Relaxed point defects in Cd2Ta2O7 (Fd-3m)

Each is one defect in a periodic cell, named by the atoms that it adds and removes. Nearby atoms may have rearranged, and its site needn't be the most stable one. Unless it was free, the lattice is the bulk crystal's, which may come from another functional.

One interstitial Zn atom (Cd16O56Ta16Zn, charge +2), loosely relaxed in r2SCAN:
89
Lattice="0 10.3915 0 -10.3915 0 0 0 0 10.3915" pbc="T T T"
Ta -0.082 5.112 0.093
Ta -5.282 10.305 0.059
O -1.401 3.777 0.639
O -6.567 9.019 0.752
O -9.007 1.197 1.243
O -1.938 1.273 1.153
O -3.907 3.249 1.165
O -4.002 6.581 1.242
O -7.153 6.43 1.292
O -9.153 8.429 1.303
O -5.877 1.241 1.389
O -9.174 4.398 1.376
O -0.792 6.397 1.394
O -3.949 9.711 1.381
O -6.541 3.853 1.863
O -1.35 9.022 1.877
Zn -2.241 2.965 2.42
Ta -5.216 2.637 2.572
Ta -7.813 5.185 2.628
Cd -5.295 7.814 2.586
Ta -0.005 7.773 2.628
Cd -7.768 10.306 2.594
Ta -2.556 10.372 2.571
Cd -9.967 2.508 2.725
Cd -2.684 5.635 2.724
O -3.6 1.588 3.243
O -9.187 6.392 3.338
O -1.076 0.721 3.68
O -4.47 4.103 3.697
O -1.332 3.861 3.83
O -8.426 3.824 3.932
O -6.542 5.916 3.897
O -9.677 9.033 3.911
O -6.506 9.082 3.94
O -6.267 1.888 4.012
O -1.348 7.127 3.963
O -3.3 9.309 4.005
O -8.886 1.232 4.469
O -3.951 6.692 4.472
Ta -10.332 0.05 5.153
Ta -5.146 5.252 5.151
Cd -0.004 5.259 5.201
Ta -7.65 2.578 5.26
Cd -7.789 7.8 5.254
Ta -2.616 7.937 5.265
Cd -5.217 10.374 5.253
Cd -2.583 2.626 5.394
O -6.348 3.886 5.89
O -1.316 9.249 5.889
O -0.638 1.473 6.288
O -3.735 4.564 6.304
O -3.92 1.279 6.539
O -8.945 3.323 6.539
O -9.092 6.504 6.529
O -5.894 6.506 6.469
O -9.093 9.701 6.481
O -7.041 1.294 6.591
O -1.878 6.655 6.563
O -3.911 8.547 6.582
O -1.185 4.025 7.007
O -6.517 9.082 7.125
Ta -10.332 2.651 7.735
Cd -5.257 2.566 7.793
Cd -7.81 5.198 7.817
Ta -2.562 5.264 7.754
Cd -10.389 7.785 7.827
Ta -5.245 7.762 7.825
Cd -2.633 10.334 7.791
Ta -7.834 10.357 7.834
O -9.16 1.268 8.469
O -3.945 6.437 8.474
O -1.374 1.844 8.871
O -3.358 3.831 8.891
O -9.738 3.853 9.134
O -6.513 3.889 9.087
O -6.568 7.033 9.079
O -8.561 9.034 9.092
O -1.312 9.081 9.093
O -6.602 0.665 9.206
O -1.36 5.854 9.154
O -4.539 8.995 9.195
O -3.997 1.206 9.613
O -9.179 6.422 9.74
Ta -2.689 2.499 10.102
Cd -7.791 2.575 10.358
Cd -5.22 5.183 10.381
Ta -7.876 7.709 10.376
Cd -2.637 7.805 10.356
Cd -0.013 10.378 10.375

One interstitial Zn atom (Cd16O56Ta16Zn, charge +1, atomic moments summing to 0.6 μB), relaxed in r2SCAN:
89
Lattice="0 10.3915 0 -10.3915 0 0 0 0 10.3915" pbc="T T T"
Ta -0.079 5.119 0.085
Ta -5.279 10.31 0.052
O -1.397 3.787 0.619
O -6.562 9.023 0.743
O -9.003 1.199 1.244
O -1.943 1.275 1.161
O -3.907 3.248 1.171
O -4.001 6.586 1.243
O -7.144 6.437 1.287
O -9.148 8.443 1.298
O -5.879 1.242 1.381
O -9.166 4.417 1.368
O -0.774 6.407 1.385
O -3.948 9.708 1.372
O -6.541 3.854 1.859
O -1.349 9.028 1.868
Zn -2.228 2.974 2.435
Ta -5.219 2.633 2.574
Ta -7.807 5.192 2.621
Cd -5.288 7.815 2.588
Ta -0.002 7.781 2.623
Cd -7.77 10.306 2.588
Ta -2.562 10.369 2.573
Cd -9.974 2.517 2.724
Cd -2.679 5.62 2.719
O -3.612 1.577 3.236
O -9.175 6.406 3.326
O -1.101 0.696 3.702
O -4.492 4.085 3.714
O -8.421 3.83 3.927
O -1.326 3.867 3.866
O -6.54 5.919 3.899
O -1.349 7.148 3.95
O -9.668 9.036 3.913
O -6.505 9.084 3.937
O -6.284 1.88 4.004
O -3.314 9.295 3.998
O -8.905 1.238 4.476
O -3.951 6.676 4.476
Ta -10.344 0.043 5.159
Cd -10.388 5.24 5.197
Ta -5.154 5.244 5.157
Cd -7.793 7.798 5.248
Cd -5.214 10.376 5.248
Ta -7.664 2.578 5.256
Ta -2.619 7.924 5.258
Cd -2.579 2.625 5.394
O -6.358 3.883 5.9
O -1.32 9.237 5.901
O -0.637 1.461 6.304
O -3.745 4.562 6.317
O -3.921 1.279 6.539
O -8.954 3.318 6.539
O -9.094 6.502 6.527
O -5.899 6.505 6.472
O -9.092 9.695 6.482
O -7.039 1.291 6.582
O -1.882 6.64 6.553
O -3.912 8.55 6.577
O -1.197 4.009 7.041
O -6.518 9.079 7.123
Ta -10.334 2.646 7.746
Cd -5.255 2.571 7.792
Cd -7.812 5.196 7.814
Ta -2.563 5.26 7.759
Ta -5.241 7.762 7.821
Cd -0.002 7.783 7.823
Cd -2.629 10.336 7.789
Ta -7.832 10.359 7.829
O -9.153 1.266 8.475
O -3.944 6.441 8.477
O -1.369 1.837 8.887
O -3.363 3.832 8.899
O -9.721 3.853 9.134
O -6.51 3.892 9.087
O -1.358 5.87 9.149
O -6.564 7.038 9.078
O -8.556 9.038 9.089
O -1.309 9.085 9.091
O -6.597 0.664 9.197
O -4.539 8.997 9.19
O -3.992 1.209 9.607
O -9.172 6.429 9.727
Ta -2.686 2.505 10.116
Cd -7.79 2.574 10.358
Cd -5.213 5.184 10.382
Ta -7.874 7.716 10.373
Cd -2.632 7.806 10.357
Cd -0.011 10.383 10.378
